Relaxed structures from a DFT study of B on C's site next to N on C's site in C (Fd-3m)

They can include metastable forms and reference structures, such as a clean host or a free molecule. Learned potentials proposed many of the starting structures, and made any amorphous part.

A periodic cell (BC254N, charge -1, net moment 1 μB), relaxed in DD-r2SCAN (17.3% exact exchange):
256
Lattice="-7.0913 7.0913 7.0913 7.0913 -7.0913 7.0913 7.0913 7.0913 -7.0913" pbc="T T T"
C 6.206 6.208 -6.203
C 7.09 5.32 -5.317
C 5.321 7.096 -5.317
C 6.202 4.432 -4.431
C 4.432 6.207 -4.432
C 7.975 6.204 -4.431
C 7.089 3.545 -3.545
C 5.315 5.319 -3.544
C 8.86 5.318 -3.547
C 7.09 7.09 -3.543
C 6.202 2.659 -2.659
C 4.427 4.432 -2.658
C 7.974 4.431 -2.659
C 6.201 6.204 -2.658
C 4.431 7.977 -2.659
C 3.544 1.773 -1.772
C 7.091 1.773 -1.773
C 10.636 1.774 -1.773
C 5.314 3.545 -1.771
C 8.861 3.545 -1.773
C 3.538 5.318 -1.771
C 7.088 5.317 -1.771
C 5.314 7.089 -1.771
C 3.544 8.864 -1.773
C 1.772 10.638 -1.773
C 2.658 0.891 -0.882
C 9.75 0.887 -0.887
C 0.887 2.671 -0.886
C 4.426 2.66 -0.882
C 7.975 2.66 -0.886
C 2.646 4.43 -0.886
C 6.201 4.431 -0.885
C 9.747 4.432 -0.887
C 4.425 6.202 -0.885
C 7.975 6.2 -0.882
C 2.654 7.978 -0.889
C 6.201 7.974 -0.883
C 4.43 9.749 -0.887
C 0.001 0.004 0.002
C 3.547 -0.001 0
C 10.64 0.004 0.001
C 1.773 1.781 0.011
C 5.319 1.77 0
C 8.863 1.774 -0.001
C 3.536 3.545 0.011
C 7.089 3.546 0
C 1.729 5.324 -0.034
C 5.313 5.316 0.002
C 8.861 5.317 0.002
C 3.532 7.081 0
C 7.087 7.088 0.003
C 1.769 8.864 0
C 5.313 8.86 0.001
C 0.001 10.639 0.002
C 3.544 10.636 -0.001
N 0.783 4.534 0.715
C 2.658 -0.887 0.886
C 9.751 -0.884 0.886
C 0.888 0.891 0.889
C 4.443 0.874 0.889
C 7.977 0.887 0.884
C 11.528 0.893 0.887
C 2.676 2.642 0.914
C -0.873 2.682 0.89
C 6.204 2.659 0.886
C 9.749 2.66 0.885
C 4.426 4.43 0.889
C 7.976 4.432 0.887
C 2.635 6.19 0.89
C 6.201 6.203 0.888
C 0.882 7.978 0.884
C 4.424 7.972 0.887
C -0.888 9.752 0.887
C 2.657 9.75 0.885
C 0.885 11.524 0.887
B -0.01 5.327 1.733
C 10.637 -1.771 1.773
C 1.773 -0.001 1.775
C 5.324 -0.007 1.77
C 8.863 0.001 1.771
C 3.567 1.75 1.775
C 0.011 1.783 1.776
C 7.091 1.774 1.771
C 10.635 1.772 1.773
C -1.777 3.543 1.779
C 5.318 3.544 1.775
C 8.863 3.547 1.772
C 3.534 5.306 1.776
C 7.089 5.319 1.774
C 1.774 7.094 1.779
C 5.313 7.088 1.774
C -0.002 8.863 1.772
C 3.545 8.865 1.773
C -1.774 10.638 1.774
C 1.77 10.637 1.772
C 1.911 3.406 1.92
C 9.749 -2.658 2.658
C 4.431 -0.889 2.657
C 7.977 -0.886 2.656
C -0.883 0.891 2.659
C 2.663 0.876 2.666
C 6.207 0.886 2.657
C 9.748 0.887 2.657
C 0.907 2.641 2.684
C 4.441 2.654 2.666
C 7.977 2.662 2.657
C 11.519 2.655 2.656
C -0.895 4.404 2.665
C 2.676 4.41 2.684
C 6.204 4.433 2.66
C 0.913 6.212 2.665
C 4.426 6.201 2.659
C -0.888 7.975 2.655
C 2.663 7.981 2.656
C 6.201 7.977 2.659
C 0.884 9.75 2.659
C 2.655 11.523 2.657
C 10.635 -3.545 3.545
C 5.314 -1.773 3.54
C 8.862 -1.771 3.542
C 3.545 -0.005 3.547
C 7.09 0.003 3.54
C 10.635 0.001 3.544
C -1.773 1.772 3.546
C 5.322 1.772 3.547
C 8.862 1.777 3.541
C 0 3.536 3.549
C 7.091 3.549 3.544
C -1.77 5.309 3.541
C 1.781 5.317 3.549
C 5.318 5.318 3.549
C -3.546 7.091 3.544
C 0.008 7.087 3.541
C 3.545 7.09 3.546
C -1.773 8.863 3.544
C 1.772 8.863 3.545
C 3.54 10.637 3.541
C 1.772 1.749 3.571
C 3.568 3.545 3.571
C 6.201 -4.429 4.429
C 9.749 -4.431 4.431
C 4.423 -2.659 4.423
C 7.973 -2.656 4.426
C 2.654 -0.89 4.432
C 6.199 -0.882 4.422
C 9.747 -0.884 4.429
C 0.887 0.872 4.447
C 4.431 0.887 4.431
C 7.976 0.895 4.423
C -0.882 2.653 4.437
C 2.663 2.654 4.444
C 6.207 2.663 4.432
C 9.749 2.661 4.431
C -2.661 4.433 4.432
C 0.887 4.43 4.43
C 4.445 4.431 4.447
C 7.978 4.434 4.432
C -4.433 6.207 4.433
C -0.884 6.201 4.425
C 2.665 6.2 4.437
C 6.205 6.207 4.433
C -2.66 7.977 4.431
C 0.884 7.978 4.432
C 4.431 7.978 4.432
C 2.657 9.751 4.431
C 7.091 -5.312 5.32
C 5.306 -3.54 5.305
C 8.862 -3.544 5.314
C 3.536 -1.772 5.312
C 7.081 -1.764 5.302
C 1.769 -0.008 5.326
C 5.313 0.004 5.314
C 8.858 0.011 5.305
C -0.003 1.766 5.325
C 3.546 1.772 5.324
C 7.089 1.781 5.312
C -1.773 3.543 5.318
C 1.772 3.545 5.321
C 5.325 3.549 5.326
C -3.547 5.318 5.319
C 0.001 5.316 5.315
C 3.551 5.32 5.325
C 7.092 5.321 5.32
C -5.319 7.094 5.321
C -1.772 7.089 5.315
C 1.774 7.09 5.318
C 5.319 7.095 5.32
C 6.207 -6.199 6.206
C 4.431 -4.428 6.202
C 6.18 -2.649 6.178
C 4.418 -0.885 6.195
C 7.967 -0.862 6.178
C 2.655 0.885 6.208
C 6.202 0.899 6.195
C 0.884 2.658 6.207
C 4.432 2.662 6.208
C 7.977 2.662 6.204
C -4.434 4.433 6.205
C -0.887 4.431 6.203
C 2.66 4.433 6.207
C 6.209 4.434 6.21
C -6.205 6.208 6.206
C -2.66 6.204 6.203
C 0.886 6.204 6.203
C 4.435 6.207 6.209
C -0.887 7.977 6.203
C 5.327 -5.306 7.091
C 3.544 -3.543 7.091
C 7.084 -3.503 7.057
C 5.301 -1.757 7.078
C 3.539 0.003 7.091
C 7.074 0.017 7.078
C 1.769 1.773 7.093
C 5.314 1.779 7.091
C -0.002 3.544 7.091
C 3.544 3.548 7.093
C -5.32 5.319 7.092
C -1.773 5.317 7.089
C 1.773 5.32 7.091
C 5.32 5.321 7.094
C 0 7.09 7.089
C 6.163 -0.846 7.948
C 4.431 -2.656 7.975
C 2.657 -0.886 7.978
C 0.883 0.886 7.979
C 4.419 0.898 7.979
C -0.89 2.657 7.977
C 2.654 2.663 7.979
C -2.661 4.431 7.976
C 0.885 4.432 7.977
C 4.432 4.434 7.979
C -0.884 6.201 7.976
C 3.545 -1.772 8.863
C 1.77 0 8.865
C 5.303 0.014 8.851
C -0.003 1.772 8.864
C 3.538 1.779 8.863
C -1.775 3.546 8.862
C 1.77 3.548 8.863
C -3.548 5.318 8.862
C 0 5.317 8.861
C 4.433 -0.886 9.747
C -2.661 2.66 9.748
C 0.884 2.66 9.749
C -0.888 4.432 9.747
C 2.659 -2.658 9.75
C 0.885 -0.885 9.752
C 2.657 0.888 9.751
C 4.43 2.66 9.751
C 3.545 -3.546 10.636
C 1.772 -1.771 10.637
C -0.001 0.002 10.638
C -1.775 1.773 10.636
C 1.771 1.774 10.637
C -0.003 3.547 10.634
C 0.885 0.89 11.525

A periodic cell (BC254N), relaxed in r2SCAN:
256
Lattice="-7.1195 7.1195 7.1195 7.1195 -7.1195 7.1195 7.1195 7.1195 -7.1195" pbc="T T T"
C 7.117 5.34 -5.34
C 5.338 7.12 -5.339
C 6.228 4.45 -4.449
C 4.449 6.23 -4.449
C 3.558 3.56 -3.559
C 7.117 3.56 -3.56
C 5.338 5.34 -3.559
C 3.559 7.12 -3.559
C 2.669 2.67 -2.669
C 6.228 2.669 -2.67
C 8.008 4.449 -2.67
C 4.449 4.45 -2.669
C 2.671 6.232 -2.669
C 6.229 6.229 -2.67
C 4.449 8.01 -2.67
C 3.558 1.78 -1.779
C 7.118 1.78 -1.78
C 1.781 3.561 -1.778
C 5.339 3.559 -1.78
C 8.901 3.561 -1.783
C 3.559 5.341 -1.778
C 7.119 5.339 -1.78
C 1.779 7.121 -1.779
C 5.339 7.12 -1.779
C 3.559 8.9 -1.78
C 2.668 0.891 -0.89
C 6.228 0.89 -0.889
C 9.781 0.891 -0.883
C 0.893 2.669 -0.886
C 4.448 2.67 -0.89
C 8.009 2.668 -0.891
C 6.228 4.447 -0.892
C 2.67 4.451 -0.889
C 0.89 6.231 -0.888
C 4.45 6.231 -0.888
C 2.669 8.01 -0.89
C 3.558 0.001 0
C 7.117 0 0.001
C 10.676 -0.001 0.002
C 1.781 1.781 0.003
C 5.338 1.78 0
C 8.895 1.778 0.004
C 0 3.561 0.002
C 3.559 3.56 0.001
C 7.119 3.559 -0.001
C 1.78 5.341 0.001
C 5.34 5.336 -0.003
C -0.001 7.121 0.001
C 3.558 7.123 0.003
C 1.777 8.899 -0.001
C 2.667 -0.888 0.889
C 6.227 -0.89 0.891
C 9.787 -0.891 0.892
C 13.347 -0.89 0.89
C 0.888 0.891 0.89
C 4.448 0.891 0.89
C 8.006 0.89 0.893
C 11.568 0.89 0.89
C -0.891 2.67 0.89
C 2.67 2.67 0.892
C 6.229 2.67 0.89
C 9.788 2.669 0.891
C 4.449 4.449 0.89
C 8.009 4.448 0.889
C 0.89 4.451 0.892
C -0.891 6.232 0.893
C 2.67 6.231 0.892
C 6.228 6.223 0.883
C 0.889 8.01 0.891
C 4.457 8.012 0.894
C 2.665 9.794 0.887
C 0.887 11.571 0.889
C 3.557 -1.776 1.779
C 10.678 -1.78 1.781
C 1.778 0.001 1.78
C 5.338 0.001 1.78
C 8.896 -0.001 1.781
C -0.001 1.78 1.78
C 3.559 1.781 1.781
C 7.117 1.78 1.781
C 10.678 1.779 1.78
C -1.78 3.56 1.78
C 1.779 3.56 1.781
C 5.339 3.56 1.78
C 8.899 3.559 1.78
C 0 5.341 1.781
C 3.56 5.34 1.782
C 7.12 5.338 1.779
C -1.781 7.12 1.781
C 1.781 7.123 1.779
C 5.348 7.112 1.775
C -0.002 8.9 1.78
C 3.55 8.905 1.771
C -1.782 10.679 1.781
C 1.774 10.681 1.779
C 2.665 -2.666 2.665
C 6.226 -2.674 2.679
C 9.789 -2.669 2.671
C 0.888 -0.889 2.669
C 4.448 -0.888 2.67
C 8.007 -0.891 2.672
C -0.891 0.89 2.67
C 2.669 0.891 2.67
C 6.228 0.89 2.671
C 9.788 0.89 2.671
C -2.671 2.669 2.67
C 0.889 2.67 2.67
C 4.449 2.67 2.671
C 8.008 2.67 2.67
C 2.668 4.449 2.671
C 6.229 4.45 2.67
C -0.891 4.45 2.671
C -2.671 6.23 2.67
C 0.89 6.231 2.672
C 4.449 6.23 2.671
C -0.892 8.01 2.671
C 2.672 8.012 2.679
C -2.671 9.789 2.671
C 0.887 9.789 2.67
C 3.55 -3.551 3.554
C 7.126 -3.554 3.57
C 1.777 -1.778 3.561
C 5.339 -1.779 3.56
C 8.902 -1.777 3.562
C -0.001 0 3.56
C 3.559 0.001 3.56
C 7.118 0 3.561
C -1.781 1.78 3.56
C 1.778 1.78 3.56
C 5.339 1.78 3.56
C 8.898 1.78 3.56
C -3.56 3.559 3.559
C -0.002 3.559 3.56
C 3.558 3.56 3.561
C 7.118 3.56 3.56
C -1.781 5.34 3.56
C 1.775 5.336 3.562
C 5.338 5.34 3.56
C -3.561 7.12 3.56
C -0.001 7.12 3.561
C 3.553 7.112 3.57
C -1.781 8.899 3.56
C 1.777 8.899 3.56
C 4.457 -2.674 4.448
C 8.015 -2.663 4.449
C 2.669 -0.89 4.449
C 0.889 0.89 4.45
C 4.449 0.89 4.45
C -0.891 2.669 4.45
C 9.788 2.67 4.45
C -2.671 4.45 4.45
C 8.008 4.45 4.449
C 2.661 6.223 4.449
C 6.227 6.232 4.448
C 2.672 9.781 4.448
C 6.246 -4.422 4.468
C 6.23 -0.889 4.451
C 8.008 0.89 4.45
C 2.668 2.67 4.45
C 6.228 2.67 4.45
C 0.886 4.447 4.45
C 4.448 4.45 4.45
C -0.892 6.229 4.45
C -2.671 8.009 4.45
C 0.888 8.008 4.451
C 4.421 7.992 4.468
C 7.121 -5.332 5.343
C 5.348 -3.554 5.348
C 3.558 -1.783 5.337
C 7.12 -1.777 5.342
C 1.779 0 5.339
C 5.339 0 5.34
C -0.002 1.78 5.34
C 3.559 1.78 5.339
C 7.118 1.78 5.34
C -1.781 3.56 5.339
C 1.777 3.559 5.341
C 5.338 3.56 5.34
C 8.897 3.56 5.339
C -3.561 5.34 5.339
C -0.002 5.339 5.34
C 3.557 5.338 5.341
C 7.117 5.341 5.338
C -1.781 7.12 5.34
C 1.776 7.117 5.342
C 5.331 7.117 5.343
C 3.553 8.889 5.348
C 6.227 -6.228 6.227
C 4.449 -4.45 6.23
C 2.67 -2.671 6.229
C 6.228 -2.663 6.237
C 0.89 -0.891 6.228
C 4.45 -0.891 6.229
C -0.89 0.889 6.229
C 2.671 0.89 6.227
C 6.229 0.89 6.23
C -2.671 2.67 6.228
C 0.888 2.668 6.231
C 4.449 2.67 6.23
C 8.008 2.671 6.23
C -0.892 4.449 6.23
C 2.668 4.448 6.231
C -4.453 4.451 6.228
C 6.228 4.45 6.23
C -2.672 6.23 6.23
C 0.887 6.229 6.231
C 4.449 6.226 6.234
C 7.117 -7.118 7.118
C 5.338 -5.34 7.119
C 3.56 -3.561 7.12
C 1.78 -1.781 7.119
C 5.34 -1.777 7.123
C 0.001 -0.002 7.117
C 3.559 -0.001 7.118
C -1.781 1.78 7.119
C 1.782 1.778 7.117
C 5.338 1.78 7.12
C -3.562 3.561 7.116
C -0.004 3.561 7.123
C 3.558 3.559 7.121
C 7.117 3.56 7.119
C -5.343 5.341 7.118
C -1.78 5.341 7.118
C 1.777 5.339 7.121
C 5.337 5.337 7.122
C 4.449 -2.669 8.01
C 2.67 -0.891 8.009
C 0.896 0.891 8.003
C 4.449 0.89 8.009
C -0.894 2.662 8.014
C 2.669 2.669 8.009
C 6.228 2.67 8.01
C 0.888 4.448 8.011
C 4.448 4.448 8.011
C -2.676 4.453 8.006
C 3.559 -1.78 8.9
C 1.781 -0.001 8.898
C 0.007 1.77 8.894
C 3.558 1.779 8.9
C -1.787 3.569 8.891
C 1.778 3.558 8.901
C -0.004 5.337 8.899
C 2.67 -2.671 9.79
C 0.893 -0.894 9.79
C -0.874 0.872 9.762
C 2.669 0.89 9.789
N -2.696 2.695 9.764
C 0.889 2.669 9.79
C 1.781 -1.782 10.678
C 0.002 -0.003 10.672
B -1.774 1.773 10.686
C 1.778 1.78 10.68
C 2.668 -0.89 11.569
C 0.886 0.892 11.568
C 1.777 0.002 12.458
C 0.887 -0.888 13.348

A periodic cell (BC254N, charge -1, net moment 1 μB), relaxed in r2SCAN:
256
Lattice="-7.1195 7.1195 7.1195 7.1195 -7.1195 7.1195 7.1195 7.1195 -7.1195" pbc="T T T"
C 6.23 6.233 -6.228
C 7.118 5.341 -5.338
C 5.342 7.124 -5.339
C 6.227 4.45 -4.449
C 4.449 6.232 -4.45
C 8.007 6.229 -4.449
C 7.117 3.559 -3.559
C 5.337 5.34 -3.558
C 8.895 5.339 -3.561
C 7.119 7.118 -3.557
C 6.226 2.669 -2.669
C 4.445 4.45 -2.668
C 8.006 4.449 -2.67
C 6.226 6.229 -2.669
C 4.448 8.009 -2.67
C 3.558 1.78 -1.779
C 7.119 1.78 -1.78
C 10.678 1.781 -1.78
C 5.335 3.559 -1.778
C 8.897 3.559 -1.78
C 3.552 5.339 -1.778
C 7.116 5.338 -1.778
C 5.335 7.117 -1.778
C 3.558 8.899 -1.78
C 1.779 10.681 -1.78
C 2.668 0.894 -0.886
C 9.789 0.891 -0.89
C 0.891 2.682 -0.889
C 4.444 2.67 -0.886
C 8.007 2.67 -0.89
C 2.657 4.448 -0.889
C 6.225 4.449 -0.889
C 9.786 4.449 -0.891
C 4.443 6.227 -0.889
C 8.007 6.225 -0.885
C 2.664 8.009 -0.892
C 6.226 8.005 -0.886
C 4.448 9.788 -0.89
C 0.001 0.004 0.002
C 3.561 -0.001 0
C 10.682 0.004 0.001
C 1.78 1.788 0.01
C 5.34 1.777 0
C 8.899 1.781 -0.001
C 3.55 3.559 0.01
C 7.117 3.56 0.001
C 1.736 5.346 -0.034
C 5.334 5.337 0.002
C 8.896 5.338 0.002
C 3.546 7.109 0
C 7.115 7.116 0.003
C 1.776 8.899 0
C 5.334 8.895 0.001
C 0.001 10.681 0.002
C 3.558 10.679 -0.001
N 0.787 4.551 0.721
C 2.669 -0.89 0.89
C 9.79 -0.888 0.889
C 0.891 0.895 0.893
C 4.461 0.877 0.892
C 8.009 0.89 0.888
C 11.573 0.897 0.891
C -0.877 2.692 0.894
C 2.685 2.653 0.919
C 6.229 2.67 0.89
C 9.788 2.671 0.889
C 4.444 4.447 0.893
C 8.008 4.449 0.891
C 2.646 6.215 0.894
C 6.225 6.228 0.892
C 0.885 8.01 0.888
C 4.442 8.004 0.891
C -0.891 9.791 0.891
C 2.668 9.789 0.889
C 0.889 11.57 0.891
B -0.011 5.349 1.742
C 10.679 -1.778 1.78
C 1.78 -0.001 1.782
C 5.345 -0.007 1.777
C 8.898 0.001 1.778
C 0.011 1.79 1.782
C 3.581 1.757 1.782
C 7.119 1.781 1.778
C 10.677 1.779 1.78
C -1.783 3.557 1.786
C 5.34 3.558 1.782
C 8.898 3.561 1.779
C 3.548 5.327 1.782
C 7.117 5.34 1.781
C 1.781 7.122 1.786
C 5.334 7.116 1.781
C -0.002 8.899 1.779
C 3.559 8.9 1.78
C -1.781 10.68 1.781
C 1.777 10.679 1.779
C 1.917 3.421 1.925
C 9.788 -2.668 2.669
C 4.449 -0.893 2.667
C 8.008 -0.889 2.666
C -0.887 0.895 2.67
C 2.674 0.88 2.676
C 6.231 0.889 2.667
C 9.787 0.89 2.667
C 0.912 2.653 2.693
C 4.459 2.665 2.676
C 8.009 2.673 2.667
C 11.565 2.665 2.666
C -0.898 4.422 2.675
C 2.685 4.427 2.693
C 6.229 4.451 2.67
C 0.916 6.236 2.675
C 4.444 6.225 2.67
C -0.892 8.007 2.666
C 2.673 8.013 2.666
C 6.226 8.009 2.67
C 0.887 9.788 2.669
C 2.666 11.568 2.667
C 10.677 -3.559 3.559
C 5.335 -1.78 3.554
C 8.897 -1.778 3.556
C 3.559 -0.005 3.56
C 7.118 0.003 3.554
C 10.678 0.001 3.559
C -1.78 1.779 3.561
C 1.779 1.757 3.584
C 5.343 1.779 3.56
C 8.898 1.784 3.555
C 0 3.551 3.563
C 3.581 3.559 3.584
C 7.119 3.563 3.559
C -1.777 5.33 3.555
C 1.788 5.339 3.563
C 5.34 5.339 3.563
C -3.56 7.119 3.558
C 0.008 7.115 3.555
C 3.559 7.118 3.561
C -1.78 8.898 3.558
C 1.779 8.899 3.559
C 3.555 10.68 3.555
C 6.226 -4.447 4.446
C 9.787 -4.449 4.449
C 4.44 -2.669 4.441
C 8.005 -2.666 4.443
C 2.665 -0.894 4.449
C 6.223 -0.885 4.44
C 9.785 -0.887 4.446
C 4.448 0.89 4.449
C 8.008 0.898 4.441
C 6.232 2.674 4.449
C 9.788 2.671 4.448
C 0.891 4.448 4.448
C -2.671 4.451 4.45
C 8.009 4.452 4.45
C -0.888 6.226 4.443
C -2.67 8.009 4.449
C 0.887 8.01 4.45
C 4.449 8.01 4.449
C 2.667 9.789 4.448
C 0.89 0.876 4.465
C -0.886 2.663 4.454
C 2.674 2.665 4.462
C 4.462 4.448 4.465
C -4.45 6.231 4.45
C 2.675 6.224 4.454
C 6.229 6.232 4.451
C 7.119 -5.333 5.341
C 5.327 -3.554 5.327
C 8.897 -3.558 5.335
C 3.551 -1.779 5.334
C 7.109 -1.771 5.323
C 1.776 -0.008 5.347
C 5.334 0.004 5.335
C 8.893 0.011 5.327
C -0.003 1.773 5.346
C 3.56 1.779 5.345
C 7.117 1.788 5.334
C -1.78 3.557 5.339
C 1.779 3.559 5.343
C 5.346 3.563 5.347
C -3.561 5.339 5.34
C 0.001 5.338 5.336
C 3.565 5.341 5.346
C 7.12 5.342 5.341
C -5.34 7.123 5.342
C -1.779 7.117 5.336
C 1.781 7.118 5.339
C 5.341 7.123 5.341
C 6.231 -6.224 6.231
C 4.448 -4.445 6.227
C 6.205 -2.66 6.203
C 4.436 -0.888 6.22
C 7.998 -0.866 6.203
C 2.666 0.888 6.233
C 6.227 0.903 6.22
C 0.888 2.668 6.232
C 4.45 2.672 6.233
C 8.009 2.672 6.229
C -0.89 4.449 6.228
C -4.451 4.451 6.229
C 2.67 4.451 6.232
C 6.233 4.451 6.234
C -6.23 6.232 6.231
C -2.67 6.229 6.228
C 0.89 6.229 6.228
C 4.452 6.232 6.233
C -0.89 8.009 6.228
C 5.349 -5.327 7.119
C 3.558 -3.557 7.119
C 7.112 -3.518 7.085
C 5.322 -1.763 7.106
C 3.553 0.003 7.119
C 7.102 0.017 7.106
C 1.776 1.78 7.121
C 5.335 1.786 7.119
C -0.002 3.558 7.119
C 3.558 3.562 7.121
C -5.341 5.34 7.12
C -1.78 5.338 7.117
C 1.78 5.341 7.119
C 5.342 5.342 7.123
C 0 7.118 7.117
C 4.448 -2.666 8.007
C 2.667 -0.89 8.01
C 6.189 -0.85 7.98
C 0.887 0.889 8.011
C 4.437 0.901 8.011
C -0.893 2.668 8.009
C 2.665 2.673 8.011
C -2.671 4.449 8.007
C 0.889 4.45 8.009
C 4.449 4.452 8.011
C -0.887 6.226 8.008
C 3.559 -1.779 8.899
C 1.778 0 8.9
C 5.325 0.014 8.886
C -0.003 1.779 8.899
C 3.552 1.786 8.898
C -1.782 3.56 8.898
C 1.777 3.562 8.898
C -3.562 5.339 8.897
C 0 5.338 8.897
C 2.669 -2.668 9.789
C 0.888 -0.889 9.79
C 4.451 -0.889 9.785
C 2.667 0.891 9.789
C -2.671 2.671 9.787
C 0.887 2.67 9.788
C 4.447 2.671 9.789
C -0.892 4.45 9.786
C 3.559 -3.56 10.678
C 1.779 -1.778 10.68
C -0.001 0.002 10.681
C -1.782 1.78 10.678
C 1.778 1.781 10.679
C -0.003 3.561 10.676
C 0.889 0.894 11.571
